Relaxed structures from a DFT study of Sb on In's site at the coherent twin boundary on (111) in InAs (F-43m)

They can include metastable forms and reference structures, such as a clean host or a free molecule. Learned potentials proposed many of the starting structures, and made any amorphous part.

A guest at one site (As120In119Sb), relaxed in r2SCAN:
240
Lattice="12.9594 -7.4821 0 0 14.9643 0 0 0 35.287" pbc="T T T"
As 6.48 -3.742 2.629
As 10.786 -3.732 2.607
As 4.326 -0.003 2.626
As 8.64 0.001 2.63
As 2.163 3.744 2.626
As 10.805 3.741 2.629
As 6.501 3.75 2.605
As 0.001 7.478 2.629
As 4.323 7.478 2.629
As 8.644 7.484 2.629
As 2.163 11.201 2.606
As -0.001 14.961 2.626
In 8.641 -4.987 3.51
In 12.946 -4.98 3.469
In 6.485 -1.249 3.514
In 10.8 -1.247 3.51
In 4.341 2.504 3.467
In 8.645 2.495 3.509
In 2.162 6.237 3.514
In 6.486 6.235 3.509
In 10.8 6.233 3.514
In 0.003 9.972 3.51
In 4.323 9.972 3.509
In 2.163 13.695 3.468
As 12.867 -4.934 6.109
As 4.42 2.551 6.106
As 2.16 13.605 6.107
As 8.625 -4.98 6.154
As 6.477 -1.245 6.161
As 10.786 -1.237 6.154
As 8.66 2.502 6.154
As 2.163 6.229 6.161
As 6.5 6.247 6.154
As 10.806 6.237 6.16
As 0 9.954 6.154
As 4.325 9.956 6.154
In 8.638 -2.492 7.048
In 6.516 1.249 7.049
In 10.801 1.245 7.048
In 4.342 5.017 7.049
In 8.646 4.989 7.048
In 12.946 4.955 7.049
In 2.163 8.724 7.047
In 6.483 8.729 7.048
In 4.336 12.439 7.049
In 12.944 -2.467 7.051
Sb 2.164 1.246 7.063
In 10.768 8.73 7.051
As 10.801 -6.234 9.705
As 4.319 -2.495 9.703
As 8.64 -2.494 9.702
As 6.481 1.248 9.703
As 10.801 1.247 9.705
As 0 4.987 9.705
As 4.323 4.987 9.704
As 8.642 4.988 9.702
As 2.161 8.728 9.702
As 6.481 8.729 9.705
As 0.003 12.469 9.704
As 2.16 1.248 9.881
In 8.639 -4.988 10.587
In 12.935 -4.974 10.63
In 6.48 -1.248 10.584
In 10.799 -1.247 10.587
In 4.345 2.508 10.628
In 8.642 2.494 10.587
In 2.161 6.234 10.585
In 6.482 6.235 10.587
In 10.801 6.234 10.585
In 0.001 9.974 10.587
In 4.321 9.974 10.586
In 2.161 13.689 10.628
As 8.639 -4.986 13.231
As 6.48 -1.247 13.228
As 10.797 -1.248 13.231
As 8.643 2.497 13.231
As 2.162 6.233 13.229
As 6.485 6.234 13.231
As 10.802 6.235 13.229
As 0.003 9.972 13.231
As 4.32 9.972 13.231
As 12.944 -4.979 13.266
As 4.337 2.503 13.264
As 2.161 13.698 13.264
In 10.786 -3.733 14.135
In 4.322 -0.002 14.116
In 8.639 0.002 14.11
In 2.161 3.741 14.117
In 6.495 3.748 14.134
In 10.804 3.74 14.11
In 0 7.478 14.11
In 4.323 7.479 14.11
In 8.643 7.484 14.11
In 2.161 11.206 14.134
In 6.477 11.222 14.11
In 0 14.963 14.117
As 6.48 -3.741 16.755
As 10.794 -3.738 16.775
As 0.001 -0.002 16.761
As 4.322 -0.002 16.761
As 8.64 0 16.755
As 2.162 3.741 16.761
As 6.488 3.744 16.774
As 10.802 3.74 16.755
As 0.001 7.48 16.755
As 4.322 7.48 16.755
As 8.642 7.482 16.755
As 2.161 11.214 16.774
In 10.8 -6.236 17.641
In 4.321 -2.496 17.64
In 8.633 -2.491 17.645
In 2.161 1.246 17.639
In 6.482 1.246 17.64
In 10.801 1.246 17.635
In 0.001 4.988 17.641
In 4.322 4.988 17.641
In 8.648 4.991 17.645
In 2.161 8.72 17.645
In 6.481 8.728 17.635
In 0.001 12.468 17.641
As 10.801 -6.237 20.284
As 4.322 -2.496 20.284
As 8.638 -2.493 20.288
As 2.162 1.246 20.283
As 6.482 1.245 20.284
As 10.801 1.246 20.28
As 0.002 4.988 20.284
As 4.321 4.988 20.284
As 8.645 4.989 20.287
As 2.162 8.724 20.287
As 6.481 8.728 20.28
As 0.001 12.469 20.284
In 8.64 -4.989 21.162
In 2.161 -1.249 21.161
In 6.479 -1.247 21.167
In 10.8 -1.248 21.162
In 0.001 2.493 21.161
In 4.321 2.493 21.161
In 8.642 2.493 21.162
In 2.161 6.231 21.167
In 6.482 6.234 21.162
In 10.803 6.235 21.167
In 0.001 9.974 21.162
In 4.321 9.974 21.161
As 8.641 -4.989 23.805
As 2.162 -1.249 23.804
As 6.481 -1.248 23.809
As 10.801 -1.248 23.805
As 0.001 2.493 23.804
As 4.322 2.493 23.804
As 8.642 2.493 23.805
As 2.162 6.233 23.809
As 6.482 6.234 23.805
As 10.802 6.234 23.809
As 0.002 9.974 23.805
As 4.321 9.974 23.804
In 10.801 -3.743 24.69
In 0.003 -0.001 24.69
In 4.32 -0.001 24.69
In 8.641 -0.001 24.69
In 2.161 3.738 24.69
In 6.481 3.74 24.69
In 10.801 3.739 24.69
In 0.001 7.481 24.69
In 4.322 7.481 24.69
In 8.64 7.481 24.69
In 2.161 11.221 24.69
In 6.481 11.221 24.69
As 6.482 -3.743 27.342
As 10.801 -3.742 27.343
As 0.004 0 27.341
As 4.32 0 27.342
As 8.642 -0.001 27.342
As 2.162 3.738 27.341
As 6.482 3.74 27.343
As 10.802 3.739 27.342
As 0.002 7.481 27.342
As 4.323 7.481 27.342
As 8.641 7.481 27.342
As 2.162 11.222 27.343
In 8.642 -4.989 28.222
In 2.162 -1.248 28.222
In 6.481 -1.247 28.216
In 10.802 -1.248 28.222
In 0.002 2.493 28.222
In 4.322 2.493 28.222
In 8.642 2.493 28.222
In 2.163 6.233 28.216
In 6.482 6.234 28.222
In 10.803 6.235 28.216
In 0.002 9.975 28.222
In 4.323 9.975 28.222
As 8.641 -4.989 30.865
As 2.162 -1.248 30.865
As 6.479 -1.247 30.858
As 10.801 -1.248 30.865
As 0.002 2.493 30.865
As 4.322 2.493 30.865
As 8.642 2.493 30.865
As 2.162 6.23 30.858
As 6.482 6.234 30.865
As 10.805 6.236 30.858
As 0.002 9.974 30.865
As 4.322 9.974 30.865
In 10.802 -6.237 31.742
In 4.323 -2.495 31.742
In 8.637 -2.492 31.738
In 2.162 1.246 31.745
In 6.483 1.245 31.742
In 10.802 1.246 31.746
In 0.003 4.987 31.742
In 4.322 4.987 31.742
In 8.647 4.99 31.737
In 2.162 8.722 31.737
In 6.482 8.728 31.746
In 0.002 12.469 31.742
As 10.802 -6.235 34.386
As 4.321 -2.496 34.386
As 8.632 -2.49 34.381
As 2.162 1.246 34.39
As 6.482 1.247 34.386
As 10.802 1.246 34.392
As 0.001 4.986 34.386
As 4.324 4.986 34.386
As 8.653 4.993 34.379
As 2.162 8.716 34.38
As 6.482 8.728 34.392
As 0.004 12.468 34.386
In 6.48 -3.741 35.27
In 10.792 -3.736 35.253
In 0.001 -0.002 35.266
In 4.324 -0.002 35.266
In 8.64 0.001 35.27
In 2.163 3.742 35.266
In 6.494 3.747 35.251
In 10.805 3.741 35.27
In 0.002 7.478 35.27
In 4.323 7.478 35.27
In 8.645 7.483 35.27
In 2.163 11.209 35.252

A guest at one site (As120In119Sb), relaxed in r2SCAN:
240
Lattice="12.9594 -7.4821 0 0 14.9643 0 0 0 35.287" pbc="T T T"
As 10.793 -3.737 2.624
As 0 0.002 2.63
As 4.318 0.006 2.633
As 8.636 0.002 2.631
As 12.952 0.004 2.624
As 2.163 3.74 2.633
As 6.473 3.74 2.633
As 10.803 3.745 2.625
As 4.318 7.481 2.63
As 8.643 7.486 2.625
As 2.159 11.218 2.625
As 6.478 11.219 2.625
In 8.638 -4.987 3.51
In 12.953 -4.981 3.499
In 6.476 -1.252 3.5
In 10.796 -1.245 3.51
In 4.318 2.495 3.534
In 8.643 2.501 3.5
In 12.958 2.495 3.51
In 2.151 6.238 3.499
In 6.486 6.238 3.499
In 10.8 6.238 3.51
In 4.318 9.975 3.51
In 2.161 13.712 3.499
As 12.945 -4.978 6.141
As 6.477 -1.26 6.142
As 8.65 2.504 6.142
As 2.144 6.243 6.141
As 6.492 6.243 6.141
As 2.159 13.703 6.141
As 8.638 -4.987 6.154
As 10.795 -1.244 6.155
As 4.317 2.496 6.184
As 12.957 2.495 6.154
As 10.801 6.238 6.155
As 4.318 9.974 6.155
In 10.796 -6.233 7.042
In 8.639 -2.494 7.042
In 12.955 -2.491 7.041
In 2.13 1.232 7.006
In 6.505 1.233 7.007
In 10.799 1.249 7.043
In 4.319 5.023 7.007
In 8.642 4.991 7.041
In 12.957 4.988 7.042
In 2.157 8.732 7.042
In 6.479 8.732 7.043
In 4.319 12.468 7.041
As 2.036 1.177 9.646
As 6.599 1.179 9.648
As 4.319 5.131 9.647
As 4.318 -2.491 9.697
As 8.654 -2.507 9.695
As 10.818 1.241 9.696
As 0 4.989 9.697
As 8.637 4.989 9.697
As 12.941 4.974 9.696
As 10.777 8.724 9.696
As 2.153 8.753 9.695
As 6.483 8.754 9.696
In 8.639 -4.986 10.585
In 12.917 -4.984 10.584
In 6.495 -1.283 10.585
In 10.798 -1.246 10.58
Sb 4.317 2.496 10.556
In 8.679 2.5 10.585
In 12.957 2.495 10.585
In 10.797 6.236 10.58
In 2.135 6.271 10.584
In 6.502 6.272 10.584
In 4.318 9.978 10.58
In 2.14 13.681 10.584
As 8.639 -4.987 13.231
As 12.956 -4.988 13.229
As 6.481 -1.248 13.229
As 10.801 -1.247 13.226
As 8.641 2.494 13.229
As 2.159 6.239 13.228
As 6.479 6.239 13.229
As 10.796 6.235 13.226
As -0.001 9.977 13.231
As 4.319 9.979 13.226
As 2.157 13.717 13.229
As 4.319 2.494 13.336
In 10.796 -3.74 14.114
In 4.319 -0.024 14.138
In 8.642 -0.001 14.111
In 12.957 0.002 14.113
In 10.8 3.743 14.114
In 2.138 3.754 14.136
In 6.499 3.754 14.138
In 4.318 7.487 14.111
In 8.639 7.484 14.113
In 12.955 7.481 14.111
In 2.158 11.222 14.114
In 6.479 11.222 14.113
As 12.958 -7.481 16.756
As 10.798 -3.738 16.759
As 4.318 -0.011 16.778
As 8.638 0.001 16.756
As 12.956 0 16.758
As 2.148 3.748 16.777
As 6.488 3.748 16.778
As 10.799 3.744 16.759
As 4.318 7.483 16.756
As 8.64 7.482 16.758
As 2.16 11.223 16.759
As 6.477 11.222 16.758
In 10.798 -6.233 17.638
In 8.636 -2.494 17.638
In 2.157 1.247 17.64
In 6.479 1.247 17.64
In 10.797 1.249 17.638
In 4.318 4.99 17.641
In 2.157 8.729 17.638
In 6.479 8.728 17.638
In 0 12.47 17.638
In 12.95 -2.489 17.654
In 8.647 4.994 17.655
In 4.318 12.461 17.655
As 10.798 -6.234 20.283
As 8.637 -2.493 20.283
As 12.953 -2.491 20.296
As 2.157 1.247 20.285
As 6.479 1.247 20.285
As 10.797 1.248 20.283
As 4.318 4.99 20.285
As 8.642 4.991 20.296
As 2.158 8.729 20.283
As 6.478 8.729 20.283
As -0.001 12.471 20.283
As 4.318 12.465 20.296
In 8.637 -4.988 21.163
In 12.957 -4.988 21.166
In 2.157 -1.247 21.166
In 6.478 -1.247 21.166
In 10.793 -1.244 21.169
In 4.318 2.494 21.163
In 8.638 2.494 21.166
In 12.957 2.494 21.163
In 2.157 6.236 21.166
In 6.478 6.236 21.166
In 10.802 6.238 21.17
In 4.317 9.971 21.17
As 8.637 -4.988 23.806
As 12.957 -4.988 23.809
As 2.157 -1.246 23.809
As 6.478 -1.246 23.809
As 10.795 -1.245 23.811
As 4.318 2.495 23.806
As 8.638 2.494 23.809
As 12.957 2.495 23.806
As 2.158 6.236 23.809
As 6.477 6.236 23.809
As 10.8 6.237 23.812
As 4.318 9.974 23.812
In 12.958 -7.481 24.697
In 10.796 -3.741 24.693
In 4.317 0 24.692
In 8.636 0.001 24.697
In 12.956 0.001 24.693
In 2.157 3.741 24.692
In 6.477 3.741 24.692
In 10.797 3.741 24.693
In 4.317 7.481 24.698
In 8.637 7.483 24.693
In 2.157 11.223 24.693
In 6.477 11.223 24.693
As 12.958 -7.481 27.35
As 6.478 -3.74 27.346
As 10.797 -3.741 27.346
As 4.318 0.001 27.345
As 8.638 0.001 27.349
As 12.958 0.001 27.346
As 2.158 3.742 27.345
As 6.477 3.742 27.345
As 10.798 3.742 27.346
As 4.318 7.483 27.35
As 8.638 7.483 27.346
As 2.158 11.224 27.346
In 8.638 -4.987 28.226
In 2.159 -1.246 28.225
In 6.477 -1.246 28.225
In 10.799 -1.246 28.226
In -0.001 2.496 28.225
In 4.318 2.495 28.225
In 8.638 2.496 28.225
In 12.958 2.495 28.226
In 2.158 6.235 28.225
In 6.479 6.235 28.225
In 10.797 6.236 28.226
In 4.318 9.978 28.226
As 8.638 -4.987 30.869
As 12.958 -4.987 30.868
As 2.159 -1.246 30.869
As 6.477 -1.246 30.868
As 10.798 -1.247 30.869
As 4.318 2.495 30.869
As 8.637 2.495 30.868
As 12.957 2.495 30.869
As 2.158 6.235 30.868
As 6.478 6.235 30.869
As 10.796 6.235 30.869
As 4.318 9.978 30.869
In 10.799 -6.234 31.746
In 8.637 -2.492 31.746
In 2.158 1.248 31.748
In 6.478 1.248 31.748
In 10.797 1.248 31.746
In -0.001 4.989 31.75
In 4.318 4.989 31.748
In 12.958 4.99 31.746
In 2.159 8.729 31.746
In 6.478 8.729 31.746
In 4.318 -2.492 31.75
In 8.637 4.989 31.75
As 10.799 -6.233 34.39
As 4.318 -2.491 34.395
As 8.636 -2.492 34.39
As 2.158 1.248 34.392
As 6.478 1.248 34.393
As 10.796 1.249 34.39
As 0 4.988 34.394
As 4.318 4.989 34.392
As 8.636 4.988 34.395
As 2.158 8.728 34.39
As 6.478 8.728 34.39
As 0 12.472 34.39
In 12.958 -7.481 35.273
In 10.796 -3.738 35.268
In 4.318 0.004 35.275
In 8.638 0.001 35.273
In 12.956 0.002 35.268
In 2.161 3.741 35.275
In 6.475 3.741 35.275
In 10.8 3.744 35.268
In 4.318 7.483 35.273
In 8.64 7.484 35.268
In 2.159 11.222 35.268
In 6.478 11.222 35.268

A guest at one site (As120In119Sb), relaxed in r2SCAN:
240
Lattice="12.9594 -7.4821 0 0 14.9643 0 0 0 35.287" pbc="T T T"
As 10.781 -3.734 2.63
As 4.319 -0.116 2.579
As 0 0 2.633
As 8.637 0 2.633
As 12.942 0.011 2.629
As 10.814 3.749 2.629
As 2.059 3.799 2.579
As 6.579 3.799 2.58
As 4.318 7.48 2.633
As 8.654 7.491 2.629
As 2.157 11.203 2.63
As 6.481 11.202 2.629
In 12.924 -4.99 3.518
In 6.497 -1.278 3.518
In 10.797 -1.247 3.519
Sb 4.319 2.494 3.525
In 8.672 2.49 3.519
In 12.957 2.494 3.515
In 10.8 6.235 3.519
In 2.142 6.266 3.518
In 6.493 6.266 3.519
In 4.319 9.974 3.519
In 8.639 9.974 3.515
In 2.14 13.687 3.518
As 8.64 -4.988 6.162
As 2.162 -1.247 6.163
As 6.478 -1.247 6.163
As 10.798 -1.246 6.164
As 0.001 2.496 6.163
As 8.639 2.496 6.164
As 2.159 6.233 6.163
As 6.481 6.233 6.164
As 10.802 6.236 6.164
As 0 9.976 6.162
As 4.32 9.974 6.164
As 4.322 2.495 6.313
In 10.8 -6.232 7.051
In 8.638 -2.495 7.051
In 12.957 -2.492 7.055
In 2.137 1.234 7.09
In 6.505 1.233 7.093
In 10.801 1.249 7.051
In 4.32 5.017 7.093
In 8.643 4.99 7.056
In 2.158 8.729 7.051
In 6.483 8.729 7.051
In 0.002 12.469 7.051
In 4.32 12.467 7.055
As 4.319 -2.493 9.71
As 8.64 -2.496 9.705
As 2.145 1.238 9.737
As 6.494 1.238 9.739
As 10.8 1.246 9.706
As 0.001 4.987 9.71
As 4.319 5.005 9.739
As 8.637 4.987 9.71
As 12.958 4.987 9.705
As 2.159 8.73 9.705
As 6.48 8.73 9.706
As 10.798 8.729 9.705
In 8.639 -4.989 10.585
In 12.949 -4.987 10.602
In 6.482 -1.258 10.603
In 10.798 -1.248 10.586
In 4.319 2.493 10.574
In 8.649 2.495 10.603
In 2.152 6.242 10.603
In 6.486 6.243 10.603
In 10.798 6.234 10.585
In -0.001 9.976 10.585
In 4.319 9.975 10.586
In 2.156 13.707 10.602
As 8.639 -4.989 13.23
As 12.955 -4.986 13.242
As 6.478 -1.253 13.243
As 10.797 -1.247 13.23
As 4.319 2.493 13.223
As 8.643 2.497 13.243
As 2.154 6.236 13.243
As 6.484 6.236 13.243
As 10.8 6.235 13.23
As -0.001 9.976 13.23
As 4.319 9.974 13.23
As 2.16 13.712 13.242
In 10.794 -3.739 14.116
In 4.318 0.002 14.112
In 8.639 -0.001 14.113
In 12.953 0.002 14.116
In 2.161 3.738 14.112
In 6.475 3.738 14.112
In 10.803 3.743 14.116
In 4.318 7.482 14.113
In 8.643 7.484 14.116
In 12.958 7.481 14.113
In 2.159 11.217 14.116
In 6.478 11.217 14.116
As 10.796 -3.741 16.759
As 4.318 0 16.756
As 8.638 -0.001 16.757
As 12.956 0 16.759
As 2.159 3.74 16.756
As 6.477 3.74 16.756
As 10.8 3.741 16.759
As 4.318 7.481 16.757
As 8.64 7.483 16.759
As 12.958 7.481 16.757
As 2.158 11.22 16.759
As 6.478 11.22 16.759
In 10.799 -6.236 17.638
In 8.636 -2.495 17.638
In 12.957 -2.495 17.634
In 2.158 1.246 17.636
In 6.478 1.246 17.637
In 10.796 1.246 17.638
In 4.318 4.987 17.637
In 8.638 4.987 17.634
In 2.158 8.726 17.638
In 6.478 8.726 17.638
In -0.001 12.47 17.638
In 4.318 12.469 17.634
As 8.637 -2.495 20.282
As 12.957 -2.495 20.278
As 2.158 1.246 20.28
As 6.478 1.246 20.28
As 10.797 1.246 20.282
As 4.318 4.987 20.28
As 8.638 4.987 20.278
As 12.958 4.987 20.282
As 2.158 8.727 20.282
As 6.477 8.727 20.282
As 10.798 8.728 20.282
As 4.318 12.469 20.278
In 12.957 -4.989 21.159
In 6.476 -1.249 21.159
In 10.798 -1.249 21.159
In 4.317 2.492 21.159
In 8.637 2.494 21.159
In 12.957 2.492 21.159
In 2.157 6.232 21.159
In 6.478 6.232 21.159
In 10.796 6.233 21.159
In 4.317 9.975 21.159
In 8.637 9.975 21.159
In 2.159 13.715 21.159
As 12.957 -4.988 23.801
As 6.476 -1.249 23.801
As 10.797 -1.249 23.802
As 4.317 2.492 23.802
As 8.637 2.494 23.801
As 12.957 2.492 23.802
As 2.156 6.232 23.801
As 6.479 6.232 23.801
As 10.797 6.233 23.802
As 4.317 9.975 23.802
As 8.637 9.975 23.802
As 2.159 13.715 23.801
In 10.796 -3.743 24.687
In 4.317 -0.001 24.687
In 8.635 -0.001 24.681
In 12.956 -0.001 24.687
In 2.157 3.739 24.687
In 6.476 3.739 24.687
In 10.797 3.739 24.687
In 4.317 7.479 24.681
In 8.637 7.481 24.687
In 12.958 7.481 24.681
In 2.156 11.221 24.687
In 6.477 11.221 24.687
As 10.797 -3.742 27.34
As 0.001 0 27.333
As 4.317 -0.001 27.34
As 8.634 0.001 27.332
As 12.957 -0.001 27.34
As 2.158 3.739 27.34
As 6.477 3.739 27.34
As 10.798 3.74 27.34
As 4.318 7.477 27.332
As 8.638 7.481 27.34
As 2.157 11.221 27.34
As 6.478 11.221 27.34
In 12.957 -4.99 28.217
In 6.479 -1.248 28.216
In 10.792 -1.245 28.211
In 4.318 2.493 28.22
In 8.638 2.492 28.216
In 12.957 2.493 28.22
In 2.159 6.234 28.216
In 6.477 6.234 28.216
In 10.803 6.237 28.212
In 4.318 9.969 28.211
In 8.638 9.975 28.22
In 2.157 13.716 28.217
As 12.957 -4.988 30.86
As 6.476 -1.249 30.859
As 10.786 -1.242 30.852
As 4.317 2.492 30.864
As 8.637 2.494 30.859
As 12.957 2.493 30.865
As 2.156 6.233 30.859
As 6.479 6.233 30.859
As 10.807 6.24 30.853
As 4.317 9.962 30.852
As 8.637 9.975 30.865
As 2.159 13.715 30.86
In 10.799 -6.235 31.743
In 8.635 -2.495 31.743
In 12.946 -2.488 31.723
In 2.156 1.245 31.74
In 6.479 1.245 31.739
In 10.795 1.248 31.743
In 4.318 4.988 31.739
In 8.649 4.993 31.725
In 2.157 8.725 31.743
In 6.478 8.725 31.743
In 0.001 12.47 31.743
In 4.318 12.455 31.723
As 10.799 -6.234 34.389
As 8.634 -2.496 34.389
As 12.938 -2.484 34.364
As 2.155 1.244 34.386
As 6.481 1.243 34.386
As 10.796 1.249 34.389
As 4.317 4.991 34.386
As 8.655 4.997 34.366
As 2.156 8.725 34.389
As 6.479 8.725 34.389
As 4.318 12.447 34.364
As 0.001 12.469 34.389
In 4.318 -0.024 35.227
In 2.138 3.751 35.227
In 6.495 3.75 35.228
In 10.796 -3.74 35.271
In 8.641 -0.003 35.272
In 12.955 0 35.27
In 10.799 3.742 35.271
In 4.318 7.484 35.272
In 8.641 7.481 35.271
In 12.955 7.48 35.272
In 2.159 11.219 35.271
In 6.477 11.219 35.27

A guest at one site (As120In119Sb), relaxed in r2SCAN:
240
Lattice="12.9594 -7.4821 0 0 14.9643 0 0 0 35.287" pbc="T T T"
As 10.8 -3.744 2.632
As 4.319 -0.003 2.632
As 8.64 -0.003 2.621
As 2.159 3.738 2.632
As 6.48 3.738 2.63
As 10.8 3.739 2.632
As 0 7.479 2.63
As 4.32 7.479 2.621
As 8.64 7.479 2.632
As 2.16 11.221 2.632
As 6.48 11.22 2.63
As 0 14.961 2.632
In 6.483 -1.248 3.504
In 10.797 -1.248 3.505
In 0 2.491 3.513
In 4.321 2.492 3.509
In 8.64 2.488 3.504
In 2.163 6.234 3.505
In 6.477 6.234 3.504
In 10.8 6.233 3.513
In 0 9.973 3.509
In 4.32 9.97 3.504
In 8.639 9.974 3.509
In 2.16 13.715 3.513
As 6.487 -1.248 6.146
As 10.795 -1.245 6.147
As 8.638 2.484 6.146
As 2.165 6.237 6.147
As 6.473 6.235 6.146
As 4.321 9.966 6.146
As 0 2.494 6.156
As 4.321 2.492 6.153
As 10.797 6.231 6.156
As 0 9.972 6.153
As 8.639 9.974 6.153
As 2.163 13.713 6.156
In 8.642 -2.497 7.04
In 2.162 1.245 7.037
In 6.479 1.243 7.04
In 10.799 1.246 7.04
In 0 4.999 7.022
In 4.318 4.986 7.04
In 8.628 4.979 7.021
In 2.161 8.728 7.04
In 6.481 8.725 7.04
In 10.798 8.728 7.037
In 0 12.466 7.037
In 4.332 12.461 7.021
As 8.643 -2.495 9.694
As 2.163 1.246 9.693
As 6.479 1.241 9.694
As 10.797 1.248 9.695
As 0 5.007 9.672
As 4.316 4.987 9.694
As 8.62 4.974 9.67
As 2.162 8.729 9.695
As 6.481 8.723 9.695
As 10.797 8.728 9.693
As 0 12.465 9.693
As 4.34 12.456 9.67
In 0 2.513 10.534
In 10.779 6.221 10.533
In 2.18 13.703 10.533
In 6.482 -1.252 10.576
In 10.8 -1.246 10.576
In 4.322 2.493 10.576
In 8.636 2.491 10.576
In 2.159 6.236 10.576
In 6.477 6.23 10.576
In 0 9.971 10.576
In 4.323 9.972 10.576
In 8.637 9.975 10.576
As 2.262 -1.306 13.172
As 6.498 -1.257 13.221
As 10.798 -1.231 13.221
As 4.319 2.491 13.222
As 8.625 2.481 13.221
As 0.001 2.607 13.173
As 6.462 6.225 13.221
As 10.697 6.175 13.171
As 2.161 6.252 13.221
As 0 9.977 13.222
As 4.335 9.963 13.221
As 8.641 9.973 13.222
In 10.78 -3.715 14.11
In 4.356 0.001 14.109
In 8.641 -0.002 14.108
In 6.478 3.738 14.108
In 10.784 3.708 14.109
In 2.181 3.768 14.11
In 0 7.483 14.108
In 4.32 7.48 14.108
In 8.604 7.483 14.109
In 2.176 11.191 14.109
In 6.481 11.22 14.108
Sb 0 14.961 14.114
As 6.481 -3.743 16.754
As 10.8 -3.742 16.756
As 4.32 -0.002 16.756
As 8.64 -0.001 16.756
As 2.159 3.74 16.756
As 6.478 3.739 16.754
As 10.799 3.741 16.755
As 0 7.483 16.754
As 4.32 7.481 16.756
As 8.64 7.48 16.756
As 2.16 11.223 16.755
As 0 0 16.905
In 8.639 -2.494 17.64
In 6.48 1.245 17.64
In 10.798 1.245 17.64
In 0 4.99 17.639
In 4.32 4.988 17.64
In 8.637 4.985 17.639
In 2.16 8.727 17.639
In 6.479 8.727 17.64
In 4.322 12.467 17.639
In 10.775 -6.222 17.679
In 2.184 1.26 17.679
In 0 12.442 17.678
As 8.637 -2.496 20.285
As 6.48 1.248 20.285
As 10.801 1.244 20.285
As 2.174 1.254 20.317
As 0 4.986 20.284
As 4.322 4.986 20.285
As 8.64 4.987 20.284
As 2.158 8.726 20.285
As 6.479 8.73 20.285
As 10.785 8.736 20.317
As 0 12.453 20.316
As 4.319 12.469 20.284
In 10.797 -1.25 21.165
In 6.479 -1.246 21.165
In -0.001 2.494 21.171
In 4.332 2.499 21.187
In 8.641 2.491 21.165
In 2.161 6.232 21.165
In 6.479 6.236 21.165
In 10.798 6.232 21.171
In 0 9.961 21.186
In 4.317 9.974 21.165
In 8.627 9.982 21.187
In 2.16 13.715 21.171
As 6.478 -1.248 23.809
As 10.798 -1.25 23.809
As -0.001 2.494 23.814
As 4.326 2.496 23.826
As 8.64 2.492 23.809
As 2.16 6.232 23.809
As 6.48 6.234 23.809
As 10.797 6.232 23.814
As -0.001 9.966 23.825
As 4.318 9.974 23.809
As 8.632 9.978 23.826
As 2.161 13.714 23.814
In 10.798 -3.742 24.698
In 4.32 -0.002 24.698
In 8.639 -0.002 24.695
In 2.16 3.74 24.698
In 6.485 3.743 24.703
In 10.798 3.737 24.698
In -0.001 7.473 24.703
In 4.319 7.48 24.695
In 8.637 7.48 24.698
In 2.159 11.22 24.698
In 6.472 11.225 24.703
In -0.001 14.962 24.696
As 8.639 -0.002 27.349
As 4.32 7.48 27.349
As 0 14.962 27.349
As 10.799 -3.743 27.351
As 4.32 -0.003 27.351
As 2.159 3.739 27.351
As 6.482 3.741 27.355
As 10.799 3.739 27.351
As 0 7.476 27.354
As 8.639 7.479 27.351
As 2.16 11.221 27.351
As 6.476 11.223 27.355
In 6.48 -1.248 28.231
In 10.798 -1.25 28.231
In 0 2.492 28.229
In 4.321 2.492 28.227
In 8.641 2.491 28.231
In 2.161 6.232 28.231
In 6.48 6.235 28.231
In 10.8 6.233 28.229
In 0 9.973 28.226
In 4.319 9.973 28.231
In 8.639 9.975 28.227
In 2.16 13.715 28.229
As 6.48 -1.249 30.874
As 10.799 -1.25 30.873
As 0 2.491 30.872
As 4.319 2.491 30.87
As 8.639 2.491 30.874
As 2.16 6.233 30.873
As 6.479 6.233 30.873
As 10.799 6.232 30.872
As 0 9.974 30.87
As 4.319 9.973 30.874
As 8.64 9.973 30.87
As 2.159 13.715 30.872
In 8.64 -2.498 31.75
In 2.16 1.245 31.751
In 6.478 1.245 31.75
In 10.801 1.245 31.75
In 0 4.985 31.75
In 4.32 4.984 31.75
In 8.64 4.986 31.75
In 2.159 8.727 31.75
In 6.481 8.727 31.75
In 10.799 8.727 31.751
In 0 12.467 31.751
In 4.319 12.468 31.75
As 8.64 -2.499 34.394
As 2.159 1.244 34.395
As 6.478 1.245 34.394
As 10.801 1.245 34.394
As 0 4.985 34.395
As 4.319 4.983 34.394
As 8.639 4.985 34.395
As 2.158 8.728 34.394
As 6.481 8.727 34.394
As 10.799 8.726 34.395
As 0 12.468 34.395
As 4.319 12.467 34.395
In 10.8 -3.744 35.274
In 4.319 -0.003 35.274
In 8.64 -0.003 35.266
In 2.159 3.738 35.274
In 6.48 3.738 35.273
In 10.8 3.739 35.274
In 0 7.479 35.273
In 4.32 7.479 35.266
In 8.64 7.479 35.274
In 2.16 11.221 35.274
In 6.48 11.22 35.273
In 0 14.962 35.274
